Relaxed crystal structures

CaPd4Sb2 (P42/mnm), relaxed in r2SCAN:
{"group": "P4_2/mnm", "cell": {"a": 8.085, "c": 4.183}, "sites": [["Ca", "2a", 0, 0, 0], ["Pd", "8i", 0.1556, 0.5871, 0], ["Sb", "4f", 0.2795, 0.2795, 0]]}

Li4LaPd2 (P42/mnm), relaxed in r2SCAN:
{"group": "P4_2/mnm", "cell": {"a": 7.817, "c": 4.206}, "sites": [["Li", "8i", 0.1497, 0.5984, 0], ["La", "2a", 0, 0, 0], ["Pd", "4f", 0.2941, 0.2941, 0]]}

CaPd4Sn2 (P42/mnm), relaxed in r2SCAN:
{"group": "P4_2/mnm", "cell": {"a": 8.107, "c": 4.151}, "sites": [["Ca", "2a", 0, 0, 0], ["Pd", "8i", 0.1595, 0.583, 0], ["Sn", "4f", 0.2777, 0.2777, 0]]}
